Relaxed structures from a DFT study of interstitial C near the interface of SiO2 on the polar faces of 4H-SiC

They can include metastable forms and reference structures, such as a clean host or a free molecule. Learned potentials proposed many of the starting structures, and made any amorphous part.

A periodic cell (C92H8O63Si120, charge +1, net moment 1 μB), relaxed in HSE06:
283
Lattice="11.0972 0 0 -0.4268 11.089 0 -0.8096 0.6209 25.9901" pbc="T T T"
C 4.061 4.653 0.502
C 3.172 7.644 0.63
C 7.967 1.063 0.738
C 4.934 1.654 0.659
C 0.973 5.318 0.727
C 6.16 6.882 0.703
C 8.279 9.047 0.71
C 10.855 0.131 0.776
C 1.89 2.401 0.767
C 10.017 3.07 0.798
C 7.037 3.91 0.78
C 9.189 6.086 0.81
C 0.188 8.309 0.809
C 5.308 9.837 0.789
C 2.321 10.58 0.766
Si 3.63 2.919 1.236
Si 2.755 5.872 1.168
Si 5.74 5.149 1.288
Si 7.858 7.339 1.349
Si 4.88 8.105 1.33
Si 1.901 8.838 1.345
Si 7.039 10.345 1.273
Si 1.464 0.681 1.384
Si 6.601 2.195 1.351
Si 0.61 3.598 1.389
Si 8.742 4.339 1.392
Si -0.22 6.604 1.437
Si 9.987 9.518 1.381
Si 4.037 11.063 1.365
Si 9.638 1.383 1.503
C 2.759 5.867 3.122
C 6.604 2.175 3.237
C 3.628 2.923 3.163
C 5.736 5.135 3.191
C 7.885 7.34 3.234
C 4.886 8.094 3.216
C 1.915 8.828 3.234
C 7.044 10.334 3.192
C 4.044 11.059 3.244
C 1.478 0.69 3.264
C 9.613 1.409 3.336
C 0.627 3.631 3.266
C 8.744 4.381 3.264
C -0.211 6.594 3.292
C 10.01 9.542 3.262
Si 3.194 1.202 3.85
Si 5.319 3.412 3.833
Si 2.349 4.152 3.813
Si 7.446 5.617 3.847
Si 4.457 6.363 3.814
Si 1.508 7.095 3.846
Si 6.601 8.593 3.827
Si 6.181 0.451 3.853
Si 0.221 1.918 3.917
Si 8.311 2.657 3.881
Si 10.455 4.868 3.887
Si 9.591 7.826 3.884
Si 3.617 9.329 3.859
Si 0.629 10.048 3.876
Si 8.737 10.772 3.893
C 6.186 0.443 5.747
C 5.327 3.409 5.734
C 2.354 4.157 5.724
C 7.454 5.621 5.742
C 4.465 6.368 5.721
C 1.508 7.101 5.745
C 6.603 8.59 5.729
C 3.198 1.2 5.754
C 0.217 1.923 5.792
C 8.317 2.659 5.76
C 10.458 4.877 5.768
C 9.598 7.832 5.77
C 3.622 9.329 5.756
C 0.637 10.055 5.773
C 8.742 10.779 5.774
Si 6.607 2.169 6.349
Si 5.742 5.139 6.349
Si 1.497 0.695 6.391
Si 9.596 1.421 6.372
Si 3.622 2.927 6.361
Si 0.655 3.657 6.369
Si 8.743 4.389 6.36
Si 2.776 5.872 6.373
Si -0.2 6.606 6.363
Si 7.877 7.353 6.353
Si 4.898 8.089 6.354
Si 1.924 8.825 6.38
Si 10.027 9.556 6.39
Si 7.034 10.302 6.376
Si 4.052 11.053 6.373
C 9.598 1.419 8.248
C 6.613 2.166 8.228
C 8.753 4.39 8.242
C 5.742 5.145 8.239
C -0.191 6.614 8.245
C 7.877 7.361 8.234
C 1.497 0.7 8.287
C 3.622 2.929 8.256
C 0.663 3.658 8.252
C 2.776 5.875 8.279
C 4.902 8.088 8.254
C 1.929 8.828 8.279
C 10.035 9.562 8.279
C 7.042 10.307 8.269
C 4.057 11.056 8.281
Si 10.058 3.135 8.834
Si 7.015 3.896 8.815
Si 9.182 6.148 8.813
Si 7.894 0.947 8.887
Si 4.911 1.718 8.865
Si 1.927 2.432 8.908
Si 4.049 4.642 8.905
Si 1.07 5.375 8.902
Si 6.179 6.863 8.885
Si 3.208 7.597 8.912
Si 0.223 8.331 8.898
Si 8.323 9.071 8.889
Si 5.342 9.801 8.877
Si 2.344 10.553 8.898
Si -0.645 11.294 8.898
C 10.069 3.12 10.698
C 7.011 3.894 10.669
C 9.184 6.157 10.663
C 7.896 0.949 10.802
C 4.922 1.751 10.764
C 1.926 2.44 10.822
C 4.053 4.64 10.822
C 1.068 5.368 10.816
C 6.176 6.869 10.797
C 3.213 7.597 10.831
C 0.233 8.329 10.797
C 8.331 9.068 10.788
C 5.352 9.803 10.785
C 2.358 10.567 10.813
C -0.645 11.301 10.796
Si 8.758 4.392 11.075
Si 4.096 11.106 11.23
Si 1.486 0.718 11.409
Si 9.601 1.451 11.432
Si 6.641 2.212 11.403
Si 0.615 3.646 11.447
Si 5.786 5.123 11.383
Si 2.777 5.867 11.449
Si -0.237 6.591 11.385
Si 7.901 7.326 11.381
Si 1.936 8.826 11.44
Si 10.047 9.568 11.391
Si 7.064 10.301 11.41
Si 3.617 2.929 11.477
Si 4.905 8.098 11.482
C 8.758 4.373 12.799
C 4.402 11.139 13.048
C 1.419 0.716 13.275
C 5.829 5.086 13.27
C -0.283 6.545 13.286
C 7.912 7.286 13.28
C 1.88 8.787 13.334
C 10.061 9.566 13.267
C 7.115 10.262 13.309
C 9.56 1.466 13.404
C 6.667 2.226 13.352
C 0.561 3.638 13.407
C 2.79 5.865 13.358
C 3.594 2.918 13.459
C 4.918 8.071 13.466
Si 10.203 4.816 13.838
Si 7.652 5.454 13.787
Si 9.609 7.828 13.846
Si 6.424 0.487 13.942
Si 8.385 2.925 13.854
Si 4.564 6.279 13.941
Si 1.403 7.043 13.912
Si 0.638 10.067 13.911
Si 8.796 10.77 13.929
Si 0.156 1.9 14
Si 5.364 3.417 13.967
Si 2.239 4.209 14.04
Si 6.686 8.531 13.977
C 3.558 10.815 14.012
Si 2.952 1.292 14.124
Si 3.474 8.98 14.295
C 8.735 4.426 15.123
H 1.257 7.071 15.363
O 6.06 0.425 15.519
O 9.562 7.952 15.475
O 0.746 10.266 15.546
O 5.528 3.606 15.593
O 1.961 4.457 15.649
O 4.746 6.11 15.569
O 7.012 8.572 15.599
O 8.766 10.508 15.56
O 2.732 1.368 15.737
O 0.238 1.621 15.662
O 3.207 8.611 15.83
Si 8.509 9 16.141
H 8.716 4.453 16.208
Si 1.399 0.61 16.305
Si 5.147 4.866 16.541
Si 6.169 0.667 17.124
H 10.283 1.749 17.073
Si 2.334 4.986 17.142
O 7.422 1.651 17.333
O 2.29 6.59 17.288
Si 2.949 8.059 17.334
O 3.839 4.468 17.398
O 4.846 1.407 17.702
O 6.214 5.26 17.674
O 8.752 8.926 17.706
O 5.91 10.284 17.787
O 1.154 11.455 17.877
O 9.976 1.528 17.961
O 4.415 8.032 17.986
O 1.959 9.012 18.17
O 1.439 4.345 18.315
Si 8.552 2.108 18.4
O 8.63 3.735 18.472
O 8.924 6.441 18.701
Si 5.514 8.983 18.683
Si 8.375 7.95 18.942
O 6.764 8.028 19.02
Si 1.419 10.29 19.008
Si 4.555 2.145 19.128
O 3.001 2.509 19.338
Si 5.859 4.976 19.273
O 5.493 3.41 19.376
Si 8.673 5.022 19.464
Si 1.858 3.579 19.694
O 0.011 10.043 19.723
O 8.135 1.429 19.8
H 4.794 5.835 19.779
O 7.21 5.181 20.138
O 4.883 9.509 20.055
O 5.007 1.081 20.24
O 2.507 10.623 20.177
O 0.527 2.868 20.27
O 9.021 8.554 20.276
O 9.801 4.772 20.581
Si 4.055 10.724 20.695
O 2.386 4.611 20.855
Si 10.033 9.664 20.863
Si 8.625 1.142 21.307
Si -0.532 3.54 21.31
O 9.169 10.936 21.352
O 9.493 2.436 21.76
O 1.047 6.683 21.753
O -0.268 8.997 22.1
O 7.3 0.937 22.221
Si 1.632 5.224 22.164
O 4.477 10.684 22.253
O 0.382 4.208 22.488
Si 0.2 7.618 22.769
Si 5.593 11.524 23.091
O 9.977 6.775 23.216
O 2.528 5.475 23.488
O 5.209 1.571 23.864
O 1.164 7.912 24.04
O 8.822 4.473 24.126
O 4.134 3.715 24.242
O 9.766 2.053 24.341
O 5.065 6.017 24.31
O 3.941 8.214 24.279
O 6.685 8.258 24.296
O 2.368 10.132 24.341
O 6.151 10.653 24.316
O -0.004 11.263 24.348
O 2.617 1.607 24.385
O 8.704 10.403 24.354
Si 9.591 5.88 24.492
Si 3.676 5.187 24.6
Si 4.07 2.223 24.77
Si 5.319 7.535 24.825
Si 2.443 8.58 24.769
Si 7.316 9.686 24.847
Si 1.495 11.341 24.914
Si 9.632 11.648 24.904
Si 8.797 3.136 25.067
O -0.096 5.675 25.309
O 7.451 2.155 25.353
O 8.563 6.781 25.37
H 0.998 3.031 25.664
H 6.26 4.518 25.675
H -0.64 8.886 25.705
H 4.468 10.47 25.687

A periodic cell (C92H8O63Si120, charge +1, net moment 1 μB), relaxed in HSE06:
283
Lattice="11.0972 0 0 -0.4268 11.089 0 -0.8096 0.6209 25.9901" pbc="T T T"
C 4.055 4.651 0.501
C 3.165 7.642 0.628
C 7.96 1.063 0.735
C 4.929 1.65 0.654
C 0.966 5.317 0.725
C 6.152 6.881 0.705
C 8.272 9.046 0.713
C 10.848 0.128 0.778
C 1.883 2.398 0.765
C 10.009 3.068 0.798
C 7.029 3.908 0.781
C 9.182 6.085 0.807
C 0.18 8.307 0.809
C 5.301 9.835 0.788
C 2.315 10.578 0.765
Si 3.623 2.916 1.233
Si 2.749 5.869 1.167
Si 5.732 5.147 1.289
Si 4.872 8.103 1.331
Si 1.893 8.836 1.344
Si 7.031 10.344 1.271
Si 1.457 0.679 1.384
Si 6.593 2.193 1.351
Si 0.603 3.596 1.386
Si 8.734 4.337 1.39
Si -0.228 6.602 1.436
Si 7.851 7.337 1.35
Si 9.979 9.515 1.383
Si 4.03 11.06 1.364
Si 9.63 1.381 1.502
C 2.749 5.863 3.121
C 6.593 2.171 3.237
C 3.619 2.918 3.161
C 5.725 5.132 3.192
C 7.874 7.338 3.234
C 4.875 8.092 3.216
C 1.904 8.825 3.233
C 7.032 10.332 3.191
C 4.033 11.055 3.243
C 1.468 0.687 3.264
C 9.601 1.406 3.335
C 0.617 3.628 3.264
C 8.734 4.378 3.262
C -0.223 6.591 3.29
C 9.998 9.539 3.264
Si 3.184 1.199 3.85
Si 5.308 3.408 3.832
Si 2.34 4.147 3.811
Si 7.435 5.614 3.846
Si 4.446 6.361 3.814
Si 1.496 7.091 3.843
Si 6.589 8.591 3.827
Si 6.17 0.448 3.854
Si 0.21 1.914 3.915
Si 8.299 2.653 3.88
Si 10.444 4.864 3.884
Si 9.58 7.822 3.883
Si 3.605 9.327 3.859
Si 0.618 10.045 3.875
Si 8.724 10.769 3.894
C 6.17 0.439 5.749
C 5.314 3.405 5.734
C 2.342 4.15 5.723
C 7.442 5.618 5.739
C 4.452 6.366 5.721
C 1.494 7.095 5.741
C 6.588 8.587 5.73
C 3.185 1.195 5.755
C 0.203 1.917 5.791
C 8.301 2.654 5.76
C 10.444 4.871 5.763
C 9.584 7.828 5.767
C 3.607 9.326 5.756
C 0.622 10.05 5.772
C 8.723 10.774 5.776
Si 5.729 5.136 6.344
Si 7.862 7.35 6.349
Si 1.484 0.689 6.39
Si 9.581 1.416 6.37
Si 6.591 2.163 6.353
Si 3.611 2.92 6.363
Si 0.642 3.651 6.365
Si 8.73 4.384 6.355
Si 2.762 5.867 6.368
Si -0.215 6.6 6.357
Si 4.883 8.089 6.358
Si 1.908 8.819 6.377
Si 10.01 9.552 6.388
Si 7.014 10.299 6.383
Si 4.037 11.048 6.376
C 9.581 1.414 8.246
C 6.594 2.158 8.234
C 0.648 3.651 8.247
C 8.737 4.384 8.236
C 5.728 5.142 8.231
C -0.21 6.606 8.237
C 7.859 7.36 8.229
C 1.483 0.692 8.286
C 3.612 2.919 8.261
C 2.759 5.868 8.271
C 4.884 8.089 8.261
C 1.909 8.818 8.273
C 10.013 9.558 8.277
C 7.014 10.304 8.281
C 4.037 11.049 8.284
Si 10.044 3.129 8.83
Si 6.999 3.891 8.808
Si 9.162 6.143 8.804
Si 7.879 0.944 8.893
Si 4.894 1.702 8.884
Si 1.914 2.425 8.902
Si 4.036 4.639 8.895
Si 1.053 5.368 8.894
Si 6.163 6.86 8.878
Si 3.188 7.588 8.906
Si 0.199 8.324 8.888
Si 8.298 9.071 8.89
Si 5.313 9.805 8.905
Si 2.329 10.54 8.897
Si -0.662 11.289 8.893
C 10.057 3.115 10.694
C 6.996 3.89 10.659
C 9.157 6.153 10.651
C 7.886 0.949 10.808
C 4.904 1.724 10.793
C 1.917 2.429 10.816
C 4.042 4.643 10.807
C 1.05 5.36 10.808
C 6.158 6.865 10.783
C 3.189 7.582 10.822
C 0.197 8.316 10.782
C 8.296 9.073 10.79
C 5.308 9.81 10.835
C 2.329 10.534 10.808
C -0.661 11.296 10.79
Si 8.743 4.386 11.066
Si 4.034 11.09 11.32
Si 1.477 0.696 11.387
Si 9.597 1.448 11.435
Si 6.633 2.212 11.405
Si 0.606 3.637 11.437
Si 5.777 5.121 11.369
Si 2.758 5.857 11.442
Si -0.267 6.578 11.368
Si 7.877 7.328 11.374
Si 1.898 8.792 11.428
Si 10.018 9.563 11.38
Si 7.028 10.311 11.428
Si 3.611 2.938 11.454
Si 4.881 8.074 11.475
C 8.758 4.375 12.789
C 4.203 11.327 13.213
C 1.503 0.671 13.253
C 6.705 2.269 13.336
C 5.837 5.084 13.254
C -0.33 6.521 13.263
C 7.884 7.3 13.272
C 1.802 8.698 13.314
C 10.026 9.571 13.252
C 7.03 10.307 13.324
C 9.598 1.464 13.421
C 3.608 2.969 13.43
C 0.568 3.624 13.396
C 2.77 5.851 13.356
C 4.901 7.997 13.442
Si 10.196 4.803 13.825
Si 7.655 5.459 13.777
Si 9.582 7.827 13.828
Si 8.405 2.932 13.85
Si 5.392 3.43 13.948
Si 4.558 6.227 13.937
Si 1.333 6.983 13.902
Si 0.624 10.028 13.886
Si 8.752 10.781 13.923
Si 6.353 0.586 13.962
Si 3.101 1.285 13.961
Si 0.231 1.873 13.993
Si 2.238 4.199 14.034
Si 6.647 8.546 13.979
C 3.977 10.384 14.095
Si 3.376 8.747 14.267
C 8.739 4.431 15.115
H 1.182 6.973 15.357
O 9.542 7.949 15.456
O 0.721 10.2 15.521
O 8.754 10.514 15.55
O 6.138 0.584 15.553
O 2.971 1.047 15.572
O 0.454 1.635 15.649
O 5.545 3.588 15.577
O 4.734 6.065 15.568
O 6.995 8.577 15.597
O 1.985 4.407 15.653
O 3.096 8.443 15.807
Si 8.501 9.006 16.125
Si 1.553 0.524 16.227
H 8.725 4.461 16.201
Si 5.153 4.827 16.544
H 10.422 1.802 17.12
Si 6.208 0.734 17.156
Si 2.345 4.917 17.157
O 7.472 1.695 17.388
O 3.854 4.404 17.405
O 2.3 6.513 17.358
Si 2.934 7.991 17.351
O 4.885 1.474 17.738
O 6.223 5.223 17.675
O 8.773 8.942 17.686
O 5.917 10.324 17.775
O 1.297 11.42 17.81
O 4.427 8.06 17.939
O 10.049 1.541 17.969
O 1.95 8.951 18.187
O 1.444 4.26 18.314
Si 8.632 2.135 18.419
O 8.711 3.763 18.486
Si 5.53 9.002 18.647
O 8.962 6.472 18.718
Si 8.395 7.979 18.928
O 6.78 8.039 18.973
Si 1.464 10.276 18.986
Si 4.575 2.162 19.181
Si 5.88 4.993 19.285
O 3.011 2.479 19.402
O 5.479 3.445 19.468
Si 8.715 5.05 19.476
Si 1.858 3.549 19.723
O 0.039 10.099 19.699
O 8.205 1.453 19.815
H 4.834 5.891 19.765
O 4.918 9.499 20.039
O 7.243 5.199 20.13
O 2.549 10.602 20.159
O 5.045 1.072 20.259
O 0.523 2.857 20.312
O 9.027 8.619 20.252
O 9.828 4.801 20.609
Si 4.091 10.708 20.691
Si 10.065 9.703 20.844
O 2.382 4.612 20.857
Si 8.655 1.161 21.331
Si -0.526 3.558 21.344
O 9.223 10.973 21.375
O 9.485 2.473 21.803
O 1.053 6.687 21.752
O -0.242 9.002 22.066
O 7.318 0.93 22.223
Si 1.64 5.232 22.17
O 4.506 10.655 22.25
O 0.395 4.22 22.518
Si 0.202 7.626 22.759
Si 5.604 11.521 23.089
O 9.975 6.79 23.213
O 2.542 5.491 23.487
O 5.2 1.567 23.843
O 1.157 7.92 24.036
O 8.825 4.476 24.125
O 4.131 3.714 24.24
O 5.072 6.014 24.315
O 3.935 8.207 24.279
O 6.677 8.263 24.296
O 2.37 10.134 24.342
O 6.155 10.665 24.328
O -0.008 11.26 24.348
O 2.612 1.606 24.382
O 9.761 2.05 24.35
O 8.704 10.397 24.357
Si 9.589 5.888 24.488
Si 3.68 5.187 24.603
Si 4.069 2.219 24.762
Si 5.315 7.534 24.827
Si 2.438 8.58 24.768
Si 7.314 9.686 24.851
Si 1.492 11.34 24.913
Si 9.629 11.644 24.908
Si 8.791 3.138 25.066
O -0.099 5.681 25.306
O 7.44 2.161 25.35
O 8.557 6.783 25.367
H 0.99 3.026 25.662
H 6.25 4.515 25.676
H -0.65 8.885 25.705
H 4.459 10.467 25.686

A periodic cell (C92H8O63Si120, net moment 2 μB), relaxed in HSE06:
283
Lattice="11.0972 0 0 -0.4268 11.089 0 -0.8096 0.6209 25.9901" pbc="T T T"
C 4.062 4.646 0.503
C 3.173 7.637 0.63
C 7.969 1.056 0.738
C 4.935 1.648 0.659
C 0.975 5.311 0.728
C 6.16 6.875 0.703
C 8.279 9.041 0.708
C 10.856 0.124 0.777
C 1.891 2.394 0.768
C 10.019 3.063 0.799
C 7.039 3.903 0.779
C 9.191 6.079 0.81
C 0.189 8.302 0.809
C 5.309 9.831 0.788
C 2.323 10.572 0.767
Si 3.631 2.913 1.24
Si 2.757 5.865 1.173
Si 5.741 5.142 1.291
Si 4.881 8.099 1.333
Si 1.901 8.831 1.348
Si 7.04 10.338 1.276
Si 1.465 0.674 1.387
Si 6.603 2.189 1.353
Si 0.612 3.591 1.393
Si 8.743 4.333 1.395
Si -0.219 6.597 1.44
Si 7.86 7.332 1.351
Si 9.988 9.51 1.383
Si 4.039 11.056 1.367
Si 9.639 1.377 1.505
C 2.76 5.859 3.122
C 6.606 2.168 3.236
C 3.63 2.916 3.163
C 5.737 5.127 3.19
C 7.886 7.334 3.232
C 4.887 8.087 3.215
C 1.916 8.82 3.233
C 7.046 10.328 3.191
C 4.045 11.052 3.242
C 1.479 0.683 3.264
C 9.614 1.403 3.335
C 0.629 3.624 3.266
C 8.746 4.374 3.264
C -0.21 6.587 3.291
C 10.011 9.535 3.261
Si 5.321 3.405 3.838
Si 2.351 4.144 3.819
Si 4.458 6.356 3.818
Si 6.603 8.587 3.83
Si 6.183 0.445 3.857
Si 3.196 1.196 3.855
Si 0.223 1.911 3.922
Si 8.312 2.65 3.886
Si 10.457 4.86 3.891
Si 7.447 5.61 3.851
Si 1.509 7.088 3.85
Si 9.593 7.819 3.888
Si 3.618 9.322 3.862
Si 0.631 10.041 3.88
Si 8.739 10.765 3.896
C 6.187 0.436 5.745
C 5.328 3.402 5.734
C 2.356 4.149 5.725
C 7.456 5.614 5.74
C 4.466 6.36 5.718
C 1.51 7.093 5.744
C 6.604 8.583 5.726
C 3.2 1.193 5.753
C 0.219 1.916 5.793
C 8.318 2.652 5.761
C 10.46 4.869 5.767
C 9.6 7.825 5.768
C 3.623 9.322 5.753
C 0.639 10.048 5.772
C 8.744 10.773 5.772
Si 1.5 0.688 6.4
Si 9.598 1.414 6.378
Si 6.607 2.161 6.357
Si 3.625 2.918 6.371
Si 0.657 3.649 6.376
Si 8.745 4.382 6.364
Si 5.743 5.132 6.354
Si 2.778 5.864 6.38
Si -0.199 6.599 6.367
Si 7.878 7.347 6.356
Si 4.899 8.082 6.358
Si 1.926 8.817 6.386
Si 10.029 9.55 6.394
Si 7.036 10.296 6.379
Si 4.053 11.046 6.381
C 9.601 1.413 8.249
C 6.612 2.158 8.229
C 8.754 4.384 8.238
C 5.742 5.138 8.236
C -0.19 6.607 8.241
C 7.877 7.357 8.23
C 4.903 8.079 8.246
C 1.502 0.693 8.288
C 3.626 2.918 8.26
C 0.666 3.65 8.253
C 2.778 5.866 8.279
C 1.93 8.82 8.276
C 10.037 9.558 8.276
C 7.044 10.302 8.262
C 4.058 11.046 8.277
Si 10.061 3.129 8.839
Si 7.015 3.889 8.818
Si 9.182 6.143 8.813
Si 7.894 0.941 8.892
Si 4.911 1.701 8.886
Si 1.932 2.423 8.92
Si 4.051 4.631 8.915
Si 1.071 5.368 8.908
Si 6.179 6.857 8.888
Si 3.209 7.59 8.917
Si 0.223 8.325 8.9
Si 8.324 9.069 8.891
Si 5.345 9.793 8.881
Si 2.349 10.545 8.912
Si -0.639 11.289 8.907
C 10.072 3.118 10.697
C 7.011 3.892 10.665
C 9.182 6.156 10.657
C 7.898 0.947 10.797
C 4.923 1.723 10.776
C 1.932 2.433 10.829
C 4.055 4.628 10.825
C 1.067 5.363 10.816
C 6.176 6.864 10.791
C 3.212 7.589 10.827
C 0.226 8.322 10.789
C 8.333 9.068 10.783
C 5.362 9.787 10.763
C 2.358 10.55 10.814
C -0.637 11.299 10.799
Si 8.758 4.39 11.075
Si 4.103 11.062 11.301
Si 1.502 0.709 11.431
Si 9.602 1.448 11.433
Si 6.639 2.21 11.409
Si 5.788 5.122 11.386
Si -0.241 6.587 11.386
Si 7.899 7.328 11.38
Si 1.927 8.815 11.444
Si 10.048 9.566 11.395
Si 7.059 10.298 11.41
Si 3.628 2.908 11.498
Si 0.62 3.639 11.454
Si 2.78 5.86 11.454
Si 4.906 8.099 11.482
C 8.767 4.389 12.795
C 4.399 11.165 13.073
C 1.445 0.721 13.293
C 6.697 2.269 13.343
C 5.829 5.105 13.27
C -0.292 6.542 13.281
C 7.906 7.301 13.276
C 1.847 8.754 13.32
C 10.06 9.574 13.268
C 7.106 10.283 13.3
C 9.564 1.474 13.391
C 0.566 3.637 13.41
C 2.787 5.86 13.356
C 3.607 2.914 13.477
C 4.9 8.088 13.455
Si 8.392 2.939 13.843
Si 10.209 4.822 13.833
Si 7.655 5.467 13.781
Si 9.607 7.836 13.838
Si 6.387 0.532 13.901
Si 4.557 6.301 13.936
Si 1.393 7.037 13.904
Si 0.65 10.071 13.908
Si 8.784 10.78 13.918
Si 0.162 1.891 13.994
Si 5.376 3.43 13.96
Si 2.253 4.199 14.04
Si 6.667 8.557 13.964
Si 3.008 1.261 14.185
C 3.578 10.829 14.153
Si 3.432 9.035 14.26
C 8.743 4.438 15.116
H 1.233 7.043 15.356
O 6.159 0.498 15.509
O 9.553 7.954 15.47
O 0.751 10.277 15.549
O 5.544 3.618 15.591
O 1.964 4.467 15.649
O 4.743 6.119 15.567
O 7.004 8.583 15.591
O 8.765 10.516 15.552
O 0.172 1.604 15.659
O 2.653 1.467 15.774
O 3.169 8.556 15.784
Si 8.502 9.01 16.123
H 8.725 4.465 16.202
Si 1.365 0.63 16.303
Si 5.15 4.876 16.531
Si 6.181 0.706 17.102
H 10.249 1.715 17.054
Si 2.34 4.99 17.136
O 2.289 6.59 17.313
Si 2.94 8.064 17.297
O 7.411 1.704 17.377
O 3.846 4.475 17.399
O 4.844 1.432 17.683
O 6.217 5.269 17.671
O 8.753 8.939 17.694
O 5.912 10.321 17.777
O 1.119 11.461 17.88
O 9.973 1.544 17.966
O 4.411 8.066 17.951
O 1.96 9.021 18.151
O 1.443 4.348 18.313
Si 8.56 2.135 18.417
O 8.653 3.761 18.5
Si 5.508 9.01 18.65
O 8.926 6.466 18.723
Si 8.365 7.976 18.931
O 6.754 8.048 18.997
Si 1.416 10.293 18.989
Si 4.554 2.159 19.111
O 2.998 2.511 19.345
Si 5.853 4.991 19.264
O 5.482 3.428 19.386
Si 8.671 5.049 19.483
Si 1.857 3.586 19.688
O 0.019 10.031 19.731
O 8.152 1.456 19.822
H 4.791 5.856 19.767
O 4.885 9.518 20.037
O 7.199 5.2 20.141
O 5.011 1.092 20.221
O 2.508 10.632 20.161
O 0.519 2.89 20.273
O 8.993 8.59 20.273
O 9.789 4.8 20.614
Si 4.057 10.735 20.671
O 2.389 4.614 20.856
Si 10.03 9.675 20.862
Si 8.639 1.159 21.322
Si -0.534 3.561 21.319
O 9.191 10.958 21.367
O 9.5 2.455 21.783
O 1.052 6.69 21.755
O -0.285 8.993 22.103
O 7.311 0.944 22.233
Si 1.639 5.23 22.163
O 4.48 10.696 22.233
O 0.389 4.219 22.498
Si 0.196 7.618 22.768
Si 5.594 11.523 23.083
O 9.979 6.768 23.217
O 2.536 5.483 23.488
O 5.211 1.565 23.868
O 1.159 7.913 24.041
O 8.827 4.465 24.127
O 4.126 3.708 24.239
O 9.774 2.046 24.347
O 5.07 6.008 24.312
O 3.939 8.202 24.279
O 6.685 8.25 24.297
O 2.374 10.126 24.343
O 6.146 10.641 24.304
O 2.617 1.599 24.385
O 8.701 10.399 24.355
O -0.003 11.251 24.35
Si 9.595 5.873 24.494
Si 3.677 5.183 24.602
Si 4.07 2.217 24.771
Si 5.32 7.526 24.827
Si 2.443 8.573 24.771
Si 7.313 9.682 24.846
Si 1.497 11.332 24.916
Si 9.634 11.639 24.908
Si 8.802 3.129 25.07
O -0.092 5.67 25.309
O 7.456 2.147 25.352
O 8.565 6.772 25.37
H 0.999 3.024 25.664
H 6.262 4.511 25.675
H -0.64 8.878 25.705
H 4.47 10.464 25.686
